Relaxed structures from a DFT study of cyclo[C(CH2CH3)(O)CCCHCH] adsorbed on Rh(211)

They can include metastable forms and reference structures, such as a clean host or a free molecule. Learned potentials proposed many of the starting structures, and made any amorphous part.

A slab (C7H7ORh72), relaxed in rev-vdW-DF2 with the first 36 atoms held:
87
Lattice="10.4379 0 0 -2.0876 10.227 0 0 0 27.5" pbc="T T F"
Rh 9.394 0.852 6
Rh 7.307 2.557 6
Rh 5.219 4.261 6
Rh 3.131 5.966 6
Rh 1.044 7.67 6
Rh -1.044 9.375 6
Rh 3.479 0 6.778
Rh 1.392 1.704 6.778
Rh -0.696 3.409 6.778
Rh 7.654 5.114 6.778
Rh 5.567 6.818 6.778
Rh 3.479 8.523 6.778
Rh 5.915 0.852 7.556
Rh 3.827 2.557 7.556
Rh 1.74 4.261 7.556
Rh -0.348 5.966 7.556
Rh 8.002 7.67 7.556
Rh 5.915 9.375 7.556
Rh 0 0 8.334
Rh 8.35 1.704 8.334
Rh 6.263 3.409 8.334
Rh 4.175 5.114 8.334
Rh 2.088 6.818 8.334
Rh 0 8.523 8.334
Rh 2.436 0.852 9.112
Rh 0.348 2.557 9.112
Rh 8.698 4.261 9.112
Rh 6.611 5.966 9.112
Rh 4.523 7.67 9.112
Rh 2.436 9.375 9.112
Rh 6.959 0 9.89
Rh 4.871 1.704 9.89
Rh 2.783 3.409 9.89
Rh 0.696 5.114 9.89
Rh -1.392 6.818 9.89
Rh 6.959 8.523 9.89
Rh 5.212 4.264 10.639
Rh 3.136 5.967 10.637
Rh 1.036 7.656 10.642
Rh -1.059 9.368 10.648
Rh 9.37 0.839 10.668
Rh 7.294 2.538 10.673
Rh 1.38 1.688 11.398
Rh 9.718 3.379 11.409
Rh 7.636 5.092 11.4
Rh 5.556 6.798 11.402
Rh 3.461 8.5 11.404
Rh 1.365 10.206 11.421
Rh 5.904 0.851 12.179
Rh 3.809 2.544 12.178
Rh 1.76 4.269 12.156
Rh -0.346 5.965 12.172
Rh 8.004 7.67 12.178
Rh 5.918 9.354 12.182
Rh 6.241 3.415 13.021
Rh 4.173 5.102 13.04
Rh 2.092 6.809 13.019
Rh 0.014 8.484 12.98
Rh 10.414 0.017 13.067
Rh 8.317 1.752 13.101
Rh 0.357 2.641 13.743
Rh 8.681 4.303 13.705
Rh 6.594 5.953 13.705
Rh 4.521 7.641 13.693
Rh 2.443 9.354 13.711
Rh 2.463 0.76 13.832
Rh 4.817 1.663 14.417
Rh 2.777 3.39 14.42
Rh 0.678 5.108 14.416
Rh 9.034 6.777 14.422
Rh 4.794 10.103 14.438
Rh 6.951 8.488 14.523
C 0.922 0.075 14.974
C 0.001 1.157 14.953
O 8.052 1.314 15.254
C -1.78 9.226 15.794
C 9.282 0.946 15.906
C 7.351 9.673 16.225
H -1.192 8.456 16.31
H 9.248 2.87 16.813
H 6.863 9.269 17.119
C 9.39 1.832 17.159
H 1.124 1.982 17.282
H 8.533 1.583 17.807
C 0.27 1.704 17.919
H 0.438 0.678 18.28
H 0.271 2.37 18.792

A slab (C7H7ORh72), relaxed in rev-vdW-DF2 with the first 36 atoms held:
87
Lattice="10.4379 0 0 -2.0876 10.227 0 0 0 27.5" pbc="T T F"
Rh 9.394 0.852 6
Rh 7.307 2.557 6
Rh 5.219 4.261 6
Rh 3.131 5.966 6
Rh 1.044 7.67 6
Rh -1.044 9.375 6
Rh 3.479 0 6.778
Rh 1.392 1.704 6.778
Rh -0.696 3.409 6.778
Rh 7.654 5.114 6.778
Rh 5.567 6.818 6.778
Rh 3.479 8.523 6.778
Rh 5.915 0.852 7.556
Rh 3.827 2.557 7.556
Rh 1.74 4.261 7.556
Rh -0.348 5.966 7.556
Rh 8.002 7.67 7.556
Rh 5.915 9.375 7.556
Rh 0 0 8.334
Rh 8.35 1.704 8.334
Rh 6.263 3.409 8.334
Rh 4.175 5.114 8.334
Rh 2.088 6.818 8.334
Rh 0 8.523 8.334
Rh 2.436 0.852 9.112
Rh 0.348 2.557 9.112
Rh 8.698 4.261 9.112
Rh 6.611 5.966 9.112
Rh 4.523 7.67 9.112
Rh 2.436 9.375 9.112
Rh 6.959 0 9.89
Rh 4.871 1.704 9.89
Rh 2.783 3.409 9.89
Rh 0.696 5.114 9.89
Rh -1.392 6.818 9.89
Rh 6.959 8.523 9.89
Rh 9.38 0.841 10.637
Rh 7.298 2.553 10.647
Rh 5.211 4.249 10.65
Rh 3.125 5.955 10.649
Rh 1.041 7.656 10.637
Rh -1.054 9.362 10.634
Rh 1.373 1.671 11.408
Rh 9.726 3.382 11.399
Rh 7.633 5.092 11.406
Rh 5.549 6.797 11.404
Rh 3.455 8.51 11.429
Rh 1.354 10.205 11.439
Rh 5.885 0.826 12.189
Rh 3.806 2.529 12.191
Rh 1.743 4.258 12.169
Rh -0.345 5.944 12.164
Rh 7.999 7.663 12.171
Rh 5.919 9.373 12.185
Rh 0.01 0.012 13.011
Rh 8.34 1.694 13.011
Rh 6.262 3.402 13.029
Rh 4.186 5.114 13.033
Rh 2.088 6.802 12.991
Rh 0.015 8.51 13.013
Rh 0.332 2.589 13.691
Rh 8.684 4.212 13.698
Rh 6.595 5.965 13.718
Rh 4.538 7.656 13.701
Rh 2.437 9.363 13.791
Rh 2.426 0.911 13.96
Rh 4.898 1.705 14.429
Rh 2.772 3.458 14.418
Rh 0.671 5.079 14.423
Rh 9.027 6.751 14.408
Rh 4.864 10.202 14.424
Rh 6.986 8.556 14.463
C -1.647 9.515 14.939
C -0.597 8.506 14.967
O 1.833 8.645 15.55
C 0.981 0.472 15.628
C 2.325 0.214 16.021
H 0.372 1.314 15.973
C 0.531 8.933 15.965
H 0.036 6.245 16.641
H 2.869 0.833 16.741
H 1.722 6.63 17.1
C 0.671 6.796 17.37
C 0.33 8.284 17.354
H -0.716 8.45 17.662
H 0.975 8.822 18.069
H 0.482 6.356 18.36

A slab (C7H7ORh72), relaxed in rev-vdW-DF2 with the first 36 atoms held:
87
Lattice="10.4379 0 0 -2.0876 10.227 0 0 0 27.5" pbc="T T F"
Rh 9.394 0.852 6
Rh 7.307 2.557 6
Rh 5.219 4.261 6
Rh 3.131 5.966 6
Rh 1.044 7.67 6
Rh -1.044 9.375 6
Rh 3.479 0 6.778
Rh 1.392 1.704 6.778
Rh -0.696 3.409 6.778
Rh 7.654 5.114 6.778
Rh 5.567 6.818 6.778
Rh 3.479 8.523 6.778
Rh 5.915 0.852 7.556
Rh 3.827 2.557 7.556
Rh 1.74 4.261 7.556
Rh -0.348 5.966 7.556
Rh 8.002 7.67 7.556
Rh 5.915 9.375 7.556
Rh 0 0 8.334
Rh 8.35 1.704 8.334
Rh 6.263 3.409 8.334
Rh 4.175 5.114 8.334
Rh 2.088 6.818 8.334
Rh 0 8.523 8.334
Rh 2.436 0.852 9.112
Rh 0.348 2.557 9.112
Rh 8.698 4.261 9.112
Rh 6.611 5.966 9.112
Rh 4.523 7.67 9.112
Rh 2.436 9.375 9.112
Rh 6.959 0 9.89
Rh 4.871 1.704 9.89
Rh 2.783 3.409 9.89
Rh 0.696 5.114 9.89
Rh -1.392 6.818 9.89
Rh 6.959 8.523 9.89
Rh 9.394 0.857 10.637
Rh 7.31 2.551 10.639
Rh 1.04 7.654 10.648
Rh -1.056 9.364 10.642
Rh 5.203 4.245 10.673
Rh 3.123 5.94 10.668
Rh 1.373 1.682 11.404
Rh 9.725 3.394 11.402
Rh 7.637 5.091 11.4
Rh 5.542 6.789 11.409
Rh 3.465 8.507 11.399
Rh 1.377 10.197 11.421
Rh 5.906 0.832 12.178
Rh 3.828 2.545 12.179
Rh 1.718 4.261 12.182
Rh -0.348 5.967 12.178
Rh 8.002 7.673 12.172
Rh 5.918 9.396 12.156
Rh 10.428 0.002 13.018
Rh 8.339 1.7 13.04
Rh 6.272 3.388 13.021
Rh -0.041 8.528 12.98
Rh 4.228 5.092 13.098
Rh 2.109 6.799 13.07
Rh 2.413 0.854 13.711
Rh 0.32 2.549 13.693
Rh 8.688 4.242 13.705
Rh 6.655 5.958 13.705
Rh 4.604 7.696 13.744
Rh 2.34 9.382 13.834
Rh 4.84 1.642 14.416
Rh 2.678 3.307 14.438
Rh 9.009 6.797 14.421
Rh 6.957 8.504 14.415
Rh 4.854 10.218 14.419
Rh 0.662 5.098 14.521
C 3.225 7.05 14.96
C 1.982 7.735 14.981
O 3.86 4.745 15.242
C 1.05 6.915 15.797
C 3.251 5.867 15.906
C 1.746 5.719 16.222
H 0.178 7.333 16.316
H 5.092 6.454 16.809
H 1.441 5.158 17.111
C 4.087 6.167 17.162
H 4.621 4.113 17.625
H 3.654 7.053 17.658
C 4.18 4.986 18.125
H 3.195 4.693 18.518
H 4.815 5.245 18.983

A slab (C7H7ORh72), relaxed in rev-vdW-DF2 with the first 36 atoms held:
87
Lattice="10.4379 0 0 -2.0876 10.227 0 0 0 27.5" pbc="T T F"
Rh 9.394 0.852 6
Rh 7.307 2.557 6
Rh 5.219 4.261 6
Rh 3.131 5.966 6
Rh 1.044 7.67 6
Rh -1.044 9.375 6
Rh 3.479 0 6.778
Rh 1.392 1.704 6.778
Rh -0.696 3.409 6.778
Rh 7.654 5.114 6.778
Rh 5.567 6.818 6.778
Rh 3.479 8.523 6.778
Rh 5.915 0.852 7.556
Rh 3.827 2.557 7.556
Rh 1.74 4.261 7.556
Rh -0.348 5.966 7.556
Rh 8.002 7.67 7.556
Rh 5.915 9.375 7.556
Rh 0 0 8.334
Rh 8.35 1.704 8.334
Rh 6.263 3.409 8.334
Rh 4.175 5.114 8.334
Rh 2.088 6.818 8.334
Rh 0 8.523 8.334
Rh 2.436 0.852 9.112
Rh 0.348 2.557 9.112
Rh 8.698 4.261 9.112
Rh 6.611 5.966 9.112
Rh 4.523 7.67 9.112
Rh 2.436 9.375 9.112
Rh 6.959 0 9.89
Rh 4.871 1.704 9.89
Rh 2.783 3.409 9.89
Rh 0.696 5.114 9.89
Rh -1.392 6.818 9.89
Rh 6.959 8.523 9.89
Rh 9.388 0.855 10.639
Rh 7.312 2.558 10.637
Rh 5.211 4.247 10.642
Rh 3.116 5.959 10.648
Rh 1.02 7.657 10.668
Rh -1.057 9.356 10.673
Rh 1.373 1.683 11.4
Rh 9.731 3.389 11.402
Rh 7.636 5.091 11.404
Rh 5.541 6.797 11.42
Rh 3.467 8.506 11.398
Rh 1.368 10.197 11.409
Rh 5.935 0.86 12.156
Rh 3.83 2.557 12.172
Rh 1.741 4.261 12.178
Rh -0.344 5.945 12.182
Rh 7.991 7.669 12.179
Rh 5.897 9.362 12.178
Rh 10.416 0.006 13.021
Rh 8.349 1.693 13.04
Rh 6.267 3.4 13.019
Rh 4.189 5.075 12.98
Rh 2.064 6.835 13.068
Rh -0.033 8.57 13.101
Rh 2.419 0.895 13.705
Rh 0.332 2.544 13.706
Rh 8.697 4.232 13.694
Rh 6.618 5.944 13.711
Rh 2.445 9.459 13.742
Rh 4.551 7.578 13.832
Rh 4.853 1.699 14.416
Rh 2.771 3.368 14.422
Rh 8.969 6.694 14.438
Rh 6.904 8.481 14.417
Rh 4.864 10.208 14.42
Rh 0.689 5.08 14.524
C 3.01 6.894 14.975
C 2.089 7.975 14.953
O -0.298 8.133 15.253
C 2.395 5.818 15.795
C 0.932 7.766 15.906
C 1.087 6.266 16.226
H 2.981 5.048 16.312
H 0.896 9.691 16.81
H 0.6 5.863 17.121
C 1.039 8.654 17.157
H 3.212 8.807 17.286
H 0.181 8.405 17.805
C 2.356 8.528 17.92
H 2.524 7.503 18.284
H 2.353 9.196 18.792

A slab (C7H7ORh72), relaxed in rev-vdW-DF2 with the first 36 atoms held:
87
Lattice="10.4379 0 0 -2.0876 10.227 0 0 0 27.5" pbc="T T F"
Rh 9.394 0.852 6
Rh 7.307 2.557 6
Rh 5.219 4.261 6
Rh 3.131 5.966 6
Rh 1.044 7.67 6
Rh -1.044 9.375 6
Rh 3.479 0 6.778
Rh 1.392 1.704 6.778
Rh -0.696 3.409 6.778
Rh 7.654 5.114 6.778
Rh 5.567 6.818 6.778
Rh 3.479 8.523 6.778
Rh 5.915 0.852 7.556
Rh 3.827 2.557 7.556
Rh 1.74 4.261 7.556
Rh -0.348 5.966 7.556
Rh 8.002 7.67 7.556
Rh 5.915 9.375 7.556
Rh 0 0 8.334
Rh 8.35 1.704 8.334
Rh 6.263 3.409 8.334
Rh 4.175 5.114 8.334
Rh 2.088 6.818 8.334
Rh 0 8.523 8.334
Rh 2.436 0.852 9.112
Rh 0.348 2.557 9.112
Rh 8.698 4.261 9.112
Rh 6.611 5.966 9.112
Rh 4.523 7.67 9.112
Rh 2.436 9.375 9.112
Rh 6.959 0 9.89
Rh 4.871 1.704 9.89
Rh 2.783 3.409 9.89
Rh 0.696 5.114 9.89
Rh -1.392 6.818 9.89
Rh 6.959 8.523 9.89
Rh 9.375 0.841 10.647
Rh 7.298 2.56 10.642
Rh 5.222 4.261 10.644
Rh 3.125 5.952 10.643
Rh 1.029 7.663 10.647
Rh -1.06 9.361 10.647
Rh 1.375 1.675 11.409
Rh 9.724 3.386 11.402
Rh 7.642 5.094 11.403
Rh 5.552 6.796 11.407
Rh 3.456 8.504 11.422
Rh 1.379 10.209 11.406
Rh 5.899 0.845 12.178
Rh 3.833 2.551 12.169
Rh 1.741 4.259 12.173
Rh -0.34 5.961 12.175
Rh 8.007 7.66 12.19
Rh 5.913 9.372 12.192
Rh 10.393 0.031 12.98
Rh 8.331 1.713 13.03
Rh 6.257 3.403 13.044
Rh 4.179 5.105 13.034
Rh 2.109 6.782 12.972
Rh -0.039 8.53 13.058
Rh 0.328 2.573 13.701
Rh 8.685 4.245 13.711
Rh 6.616 5.961 13.703
Rh 4.541 7.661 13.713
Rh 2.397 0.894 13.793
Rh 2.447 9.297 13.828
Rh 4.847 1.681 14.421
Rh 2.752 3.38 14.417
Rh 0.695 5.07 14.426
Rh 6.953 8.489 14.448
Rh 4.814 10.2 14.416
Rh 9.025 6.753 14.518
C 0.911 8.583 14.945
C -0.108 9.591 14.973
C 0.441 7.431 15.749
O 7.95 9.515 15.781
C -1.143 9.258 16.077
H 1.117 6.671 16.168
C -0.846 7.759 16.292
H 1.21 0.935 17.011
H -1.268 7.251 17.165
C -0.775 10.108 17.321
H 0.291 9.941 17.55
H 7.726 9.972 18.297
C -1.651 9.821 18.537
H -1.524 8.791 18.902
H 0.702 0.27 19.362
